Relaxed structures from a DFT study of CH3C(O)CHC(CH2)O adsorbed on Al-terminated θ-CuAl2(001)

They can include metastable forms and reference structures, such as a clean host or a free molecule. Learned potentials proposed many of the starting structures, and made any amorphous part.

A slab (Al64C5Cu24H6O2), relaxed in rev-vdW-DF2 with the first 48 atoms held:
101
Lattice="12.0884 0 0 0 12.0884 0 0 0 25" pbc="T T F"
Al 3.979 0.957 6
Al 10.023 0.957 6
Al 0.957 2.065 6
Al 7.001 2.065 6
Al 5.088 3.979 6
Al 11.132 3.979 6
Al 2.065 5.088 6
Al 8.11 5.088 6
Al 3.979 7.001 6
Al 10.023 7.001 6
Al 0.957 8.11 6
Al 7.001 8.11 6
Al 5.088 10.023 6
Al 11.132 10.023 6
Al 2.065 11.132 6
Al 8.11 11.132 6
Cu 0 0 7.218
Cu 6.044 0 7.218
Cu 3.022 3.022 7.218
Cu 9.066 3.022 7.218
Cu 0 6.044 7.218
Cu 6.044 6.044 7.218
Cu 3.022 9.066 7.218
Cu 9.066 9.066 7.218
Al 2.065 0.957 8.435
Al 8.11 0.957 8.435
Al 5.088 2.065 8.435
Al 11.132 2.065 8.435
Al 0.957 3.979 8.435
Al 7.001 3.979 8.435
Al 3.979 5.088 8.435
Al 10.023 5.088 8.435
Al 2.065 7.001 8.435
Al 8.11 7.001 8.435
Al 5.088 8.11 8.435
Al 11.132 8.11 8.435
Al 0.957 10.023 8.435
Al 7.001 10.023 8.435
Al 3.979 11.132 8.435
Al 10.023 11.132 8.435
Cu 0 0 9.653
Cu 6.044 0 9.653
Cu 3.022 3.022 9.653
Cu 9.066 3.022 9.653
Cu 0 6.044 9.653
Cu 6.044 6.044 9.653
Cu 3.022 9.066 9.653
Cu 9.066 9.066 9.653
Al 11.167 9.973 10.739
Al 7.03 2.046 10.83
Al 0.935 2.079 10.778
Al 5.127 3.959 10.783
Al 3.959 6.977 10.809
Al 10.007 6.972 10.77
Al 0.947 8.071 10.844
Al 6.983 8.129 10.812
Al 5.08 10.04 10.827
Al 2.079 11.168 10.827
Al 8.139 11.181 10.811
Al 4.005 0.969 10.859
Al 10.036 0.998 10.908
Al 11.106 3.968 10.875
Al 2.054 5.066 10.856
Al 8.114 5.073 10.862
Cu 12.066 0.021 12.124
Cu 3.049 3.028 12.126
Cu 9.031 3.029 12.071
Cu 6.074 6.066 12.113
Cu 2.978 9.084 12.129
Cu 9.037 9.09 12.105
Cu 6.099 0.037 12.183
Cu 12.081 5.977 12.181
Al 8.273 6.924 13.014
Al 10.041 11.086 13.006
Al 2.043 0.981 13.134
Al 5.229 2.247 13.063
Al 0.861 3.755 13.059
Al 4.028 5.094 13.116
Al 2.141 6.93 13.097
Al 11.059 8.041 13.149
Al 5.039 8.104 13.122
Al 0.822 9.939 13.06
Al 6.888 9.94 13.056
Al 3.912 11.208 13.1
Al 10.077 4.992 13.349
Al 7.073 4.191 13.406
Al 7.915 1.261 13.456
Al 11.007 2.014 13.486
O 9.148 0.012 14.227
O 9.986 3.954 14.894
C 9.901 1.123 14.994
C 8.845 3.424 15.328
C 8.745 2.01 15.38
C 7.687 4.27 15.447
H 7.893 5.307 15.731
H 11.391 11.839 15.794
H 6.854 3.826 16.006
C 10.625 0.461 16.147
H 8.027 1.602 16.111
H 11.132 1.233 16.746
H 9.921 12.007 16.804

A slab (Al64C5Cu24H6O2), relaxed in rev-vdW-DF2 with the first 48 atoms held:
101
Lattice="12.0884 0 0 0 12.0884 0 0 0 25" pbc="T T F"
Al 3.979 0.957 6
Al 10.023 0.957 6
Al 0.957 2.065 6
Al 7.001 2.065 6
Al 5.088 3.979 6
Al 11.132 3.979 6
Al 2.065 5.088 6
Al 8.11 5.088 6
Al 3.979 7.001 6
Al 10.023 7.001 6
Al 0.957 8.11 6
Al 7.001 8.11 6
Al 5.088 10.023 6
Al 11.132 10.023 6
Al 2.065 11.132 6
Al 8.11 11.132 6
Cu 0 0 7.218
Cu 6.044 0 7.218
Cu 3.022 3.022 7.218
Cu 9.066 3.022 7.218
Cu 0 6.044 7.218
Cu 6.044 6.044 7.218
Cu 3.022 9.066 7.218
Cu 9.066 9.066 7.218
Al 2.065 0.957 8.435
Al 8.11 0.957 8.435
Al 5.088 2.065 8.435
Al 11.132 2.065 8.435
Al 0.957 3.979 8.435
Al 7.001 3.979 8.435
Al 3.979 5.088 8.435
Al 10.023 5.088 8.435
Al 2.065 7.001 8.435
Al 8.11 7.001 8.435
Al 5.088 8.11 8.435
Al 11.132 8.11 8.435
Al 0.957 10.023 8.435
Al 7.001 10.023 8.435
Al 3.979 11.132 8.435
Al 10.023 11.132 8.435
Cu 0 0 9.653
Cu 6.044 0 9.653
Cu 3.022 3.022 9.653
Cu 9.066 3.022 9.653
Cu 0 6.044 9.653
Cu 6.044 6.044 9.653
Cu 3.022 9.066 9.653
Cu 9.066 9.066 9.653
Al 11.154 3.955 10.737
Al 10.01 0.942 10.806
Al 3.977 0.955 10.837
Al 0.961 2.06 10.812
Al 7 2.088 10.82
Al 5.118 3.975 10.817
Al 2.082 5.102 10.798
Al 3.964 6.985 10.793
Al 0.919 8.12 10.806
Al 6.992 8.118 10.753
Al 5.092 10.019 10.81
Al 11.128 10.005 10.803
Al 2.074 11.146 10.837
Al 8.131 11.143 10.809
Al 8.129 5.108 10.917
Al 10.003 6.982 10.924
Cu 6.042 0.022 12.12
Cu 3.043 3.018 12.12
Cu 9.059 3.032 12.14
Cu 6.065 6.042 12.127
Cu 12.074 6.051 12.124
Cu 9.076 9.043 12.15
Cu 2.993 9.088 12.113
Cu 0.012 12.069 12.116
Al 0.803 9.887 13.045
Al 2.098 0.93 13.118
Al 8.151 0.905 13.1
Al 11.176 2.023 13.084
Al 5.213 2.187 13.062
Al 0.975 3.923 13.057
Al 3.95 5.118 13.093
Al 2.101 6.987 13.076
Al 5.03 8.147 13.077
Al 6.937 10.05 13.073
Al 10.032 11.133 13.126
Al 3.946 11.173 13.11
Al 7.065 4.039 13.33
Al 10.398 4.708 13.276
Al 7.696 7.417 13.324
Al 11.055 8.031 13.383
O 8.215 6.824 14.932
O 10.944 7.378 15.111
C 8.514 5.589 15.257
C 7.492 4.613 15.373
C 9.922 5.23 15.404
C 10.96 6.19 15.613
H 6.511 5.013 15.651
H 7.761 3.677 15.874
H 10.082 4.272 15.91
H 0.991 6.076 15.866
C 0.075 5.833 16.43
H 0.088 4.778 16.729
H 0.083 6.463 17.336

A slab (Al64C5Cu24H6O2), relaxed in rev-vdW-DF2 with the first 48 atoms held:
101
Lattice="12.0884 0 0 0 12.0884 0 0 0 25" pbc="T T F"
Al 3.979 0.957 6
Al 10.023 0.957 6
Al 0.957 2.065 6
Al 7.001 2.065 6
Al 5.088 3.979 6
Al 11.132 3.979 6
Al 2.065 5.088 6
Al 8.11 5.088 6
Al 3.979 7.001 6
Al 10.023 7.001 6
Al 0.957 8.11 6
Al 7.001 8.11 6
Al 5.088 10.023 6
Al 11.132 10.023 6
Al 2.065 11.132 6
Al 8.11 11.132 6
Cu 0 0 7.218
Cu 6.044 0 7.218
Cu 3.022 3.022 7.218
Cu 9.066 3.022 7.218
Cu 0 6.044 7.218
Cu 6.044 6.044 7.218
Cu 3.022 9.066 7.218
Cu 9.066 9.066 7.218
Al 2.065 0.957 8.435
Al 8.11 0.957 8.435
Al 5.088 2.065 8.435
Al 11.132 2.065 8.435
Al 0.957 3.979 8.435
Al 7.001 3.979 8.435
Al 3.979 5.088 8.435
Al 10.023 5.088 8.435
Al 2.065 7.001 8.435
Al 8.11 7.001 8.435
Al 5.088 8.11 8.435
Al 11.132 8.11 8.435
Al 0.957 10.023 8.435
Al 7.001 10.023 8.435
Al 3.979 11.132 8.435
Al 10.023 11.132 8.435
Cu 0 0 9.653
Cu 6.044 0 9.653
Cu 3.022 3.022 9.653
Cu 9.066 3.022 9.653
Cu 0 6.044 9.653
Cu 6.044 6.044 9.653
Cu 3.022 9.066 9.653
Cu 9.066 9.066 9.653
Al 5.137 9.988 10.74
Al 3.929 0.927 10.811
Al 0.976 2.036 10.83
Al 6.981 2.084 10.812
Al 11.151 3.939 10.783
Al 5.071 3.986 10.828
Al 8.133 5.107 10.809
Al 3.942 6.987 10.827
Al 0.943 8.131 10.778
Al 7.04 8.119 10.844
Al 8.138 11.148 10.77
Al 10.037 0.952 10.861
Al 2.053 5.061 10.86
Al 10.045 7.011 10.856
Al 11.142 10.048 10.875
Al 2.024 11.119 10.908
Cu 6.02 0.029 12.105
Cu 12.081 0.035 12.07
Cu 9.044 2.993 12.112
Cu 12.083 6.017 12.125
Cu 6.026 6.088 12.129
Cu 3.002 9.089 12.123
Cu 2.985 2.967 12.184
Cu 9.133 9.073 12.181
Al 8.186 0.794 13.014
Al 4.024 11.114 13.006
Al 5.17 2.178 13.056
Al 0.775 3.836 13.063
Al 7.006 4.027 13.122
Al 10.016 5.038 13.116
Al 3.902 5.155 13.1
Al 8.18 6.924 13.097
Al 2.04 7.024 13.134
Al 5.171 8.243 13.06
Al 11.355 8.204 13.059
Al 7.069 10.095 13.149
Al 10.117 11.077 13.348
Al 10.918 1.992 13.406
Al 1.76 1.15 13.456
Al 1.007 10.146 13.484
O 3.008 12.005 14.228
O 11.154 11.167 14.893
C 1.898 11.251 14.993
C 11.684 0.22 15.328
C 1.01 0.319 15.38
C 10.839 1.378 15.446
H 9.802 1.173 15.73
H 3.27 9.76 15.79
H 11.283 2.21 16.005
H 1.418 1.036 16.112
C 2.56 10.526 16.144
H 1.788 10.018 16.743
H 3.103 11.228 16.802

A slab (Al64C5Cu24H6O2), relaxed in rev-vdW-DF2 with the first 48 atoms held:
101
Lattice="12.0884 0 0 0 12.0884 0 0 0 25" pbc="T T F"
Al 3.979 0.957 6
Al 10.023 0.957 6
Al 0.957 2.065 6
Al 7.001 2.065 6
Al 5.088 3.979 6
Al 11.132 3.979 6
Al 2.065 5.088 6
Al 8.11 5.088 6
Al 3.979 7.001 6
Al 10.023 7.001 6
Al 0.957 8.11 6
Al 7.001 8.11 6
Al 5.088 10.023 6
Al 11.132 10.023 6
Al 2.065 11.132 6
Al 8.11 11.132 6
Cu 0 0 7.218
Cu 6.044 0 7.218
Cu 3.022 3.022 7.218
Cu 9.066 3.022 7.218
Cu 0 6.044 7.218
Cu 6.044 6.044 7.218
Cu 3.022 9.066 7.218
Cu 9.066 9.066 7.218
Al 2.065 0.957 8.435
Al 8.11 0.957 8.435
Al 5.088 2.065 8.435
Al 11.132 2.065 8.435
Al 0.957 3.979 8.435
Al 7.001 3.979 8.435
Al 3.979 5.088 8.435
Al 10.023 5.088 8.435
Al 2.065 7.001 8.435
Al 8.11 7.001 8.435
Al 5.088 8.11 8.435
Al 11.132 8.11 8.435
Al 0.957 10.023 8.435
Al 7.001 10.023 8.435
Al 3.979 11.132 8.435
Al 10.023 11.132 8.435
Cu 0 0 9.653
Cu 6.044 0 9.653
Cu 3.022 3.022 9.653
Cu 9.066 3.022 9.653
Cu 0 6.044 9.653
Cu 6.044 6.044 9.653
Cu 3.022 9.066 9.653
Cu 9.066 9.066 9.653
Al 2.079 5.133 10.745
Al 10.036 0.941 10.816
Al 0.968 2.076 10.793
Al 7.011 2.102 10.784
Al 5.111 4.03 10.838
Al 11.124 3.981 10.824
Al 8.1 5.077 10.811
Al 3.979 7.013 10.78
Al 9.957 6.971 10.82
Al 6.984 8.117 10.795
Al 5.068 10.032 10.823
Al 11.149 9.97 10.78
Al 8.129 11.158 10.784
Al 3.976 0.961 10.864
Al 0.948 8.041 10.883
Al 2.072 11.108 10.855
Cu 6.02 0.082 12.147
Cu 9.136 2.986 12.113
Cu 11.971 5.997 12.078
Cu 9.014 9.075 12.079
Cu 0.037 12.045 12.124
Cu 3.142 3.065 12.155
Cu 6.06 6.085 12.187
Cu 2.923 8.989 12.213
Al 3.66 5.431 13.033
Al 8.166 0.9 13.097
Al 2.127 0.961 13.113
Al 11.302 2.049 13.064
Al 5.458 2.436 13.084
Al 1.063 3.986 13.075
Al 5.053 8.2 13.104
Al 0.717 9.845 13.053
Al 6.957 10.128 13.101
Al 3.929 11.132 13.135
Al 10.039 11.114 13.114
Al 10.891 7.988 13.214
Al 7.426 4.322 13.356
Al 7.711 7.508 13.453
Al 10.421 4.609 13.582
Al 1.542 7.114 13.629
O 8.826 5.205 14.312
C 8.778 6.562 14.952
O 11.368 5.081 15.103
C 10.19 7.153 15.089
C 11.375 6.377 15.355
C 0.594 6.971 15.588
H 10.158 8.106 15.637
H 0.579 7.965 16.05
H 1.265 6.276 16.109
H 7.076 5.984 16.178
C 8.09 6.4 16.298
H 7.993 7.378 16.795
H 8.669 5.729 16.958

A slab (Al64C5Cu24H6O2), relaxed in rev-vdW-DF2 with the first 48 atoms held:
101
Lattice="12.0884 0 0 0 12.0884 0 0 0 25" pbc="T T F"
Al 3.979 0.957 6
Al 10.023 0.957 6
Al 0.957 2.065 6
Al 7.001 2.065 6
Al 5.088 3.979 6
Al 11.132 3.979 6
Al 2.065 5.088 6
Al 8.11 5.088 6
Al 3.979 7.001 6
Al 10.023 7.001 6
Al 0.957 8.11 6
Al 7.001 8.11 6
Al 5.088 10.023 6
Al 11.132 10.023 6
Al 2.065 11.132 6
Al 8.11 11.132 6
Cu 0 0 7.218
Cu 6.044 0 7.218
Cu 3.022 3.022 7.218
Cu 9.066 3.022 7.218
Cu 0 6.044 7.218
Cu 6.044 6.044 7.218
Cu 3.022 9.066 7.218
Cu 9.066 9.066 7.218
Al 2.065 0.957 8.435
Al 8.11 0.957 8.435
Al 5.088 2.065 8.435
Al 11.132 2.065 8.435
Al 0.957 3.979 8.435
Al 7.001 3.979 8.435
Al 3.979 5.088 8.435
Al 10.023 5.088 8.435
Al 2.065 7.001 8.435
Al 8.11 7.001 8.435
Al 5.088 8.11 8.435
Al 11.132 8.11 8.435
Al 0.957 10.023 8.435
Al 7.001 10.023 8.435
Al 3.979 11.132 8.435
Al 10.023 11.132 8.435
Cu 0 0 9.653
Cu 6.044 0 9.653
Cu 3.022 3.022 9.653
Cu 9.066 3.022 9.653
Cu 0 6.044 9.653
Cu 6.044 6.044 9.653
Cu 3.022 9.066 9.653
Cu 9.066 9.066 9.653
Al 3.946 0.908 10.748
Al 10.017 0.962 10.823
Al 0.942 2.1 10.822
Al 6.975 2.102 10.816
Al 11.115 3.988 10.846
Al 2.094 5.1 10.778
Al 4 6.995 10.848
Al 9.989 6.974 10.773
Al 0.957 8.095 10.848
Al 5.101 9.989 10.764
Al 11.138 10 10.809
Al 2.069 11.098 10.847
Al 8.111 11.131 10.838
Al 5.088 4.003 10.886
Al 8.074 5.077 10.852
Al 6.991 8.086 10.854
Cu 0.027 0.014 12.127
Cu 6.072 0.008 12.123
Cu 3.046 3.03 12.117
Cu 6.055 6.059 12.078
Cu 12.084 6.053 12.118
Cu 9.014 9.066 12.133
Cu 9.02 3.056 12.18
Cu 3.012 9.012 12.169
Al 5.064 2.011 13.027
Al 2.179 6.791 13.047
Al 6.77 9.867 13.018
Al 2.166 0.887 13.068
Al 8.219 0.877 13.067
Al 11.207 2.146 13.089
Al 0.99 4.006 13.135
Al 9.931 5.247 13.058
Al 11.068 8.097 13.122
Al 0.858 9.947 13.093
Al 4.016 11.087 13.122
Al 10.056 11.119 13.124
Al 7.206 4.268 13.437
Al 4.077 4.963 13.396
Al 8.09 7.149 13.429
Al 4.921 7.898 13.393
O 5.934 3.062 14.235
C 5.226 4.225 14.978
C 6.444 5.097 15.234
O 7.488 7.221 15.174
C 6.368 6.536 15.35
C 5.158 7.283 15.456
H 4.279 6.756 15.835
H 3.742 2.925 15.907
H 7.185 4.676 15.943
H 5.297 8.285 15.879
C 4.544 3.628 16.189
H 5.268 3.093 16.831
H 4.088 4.433 16.786
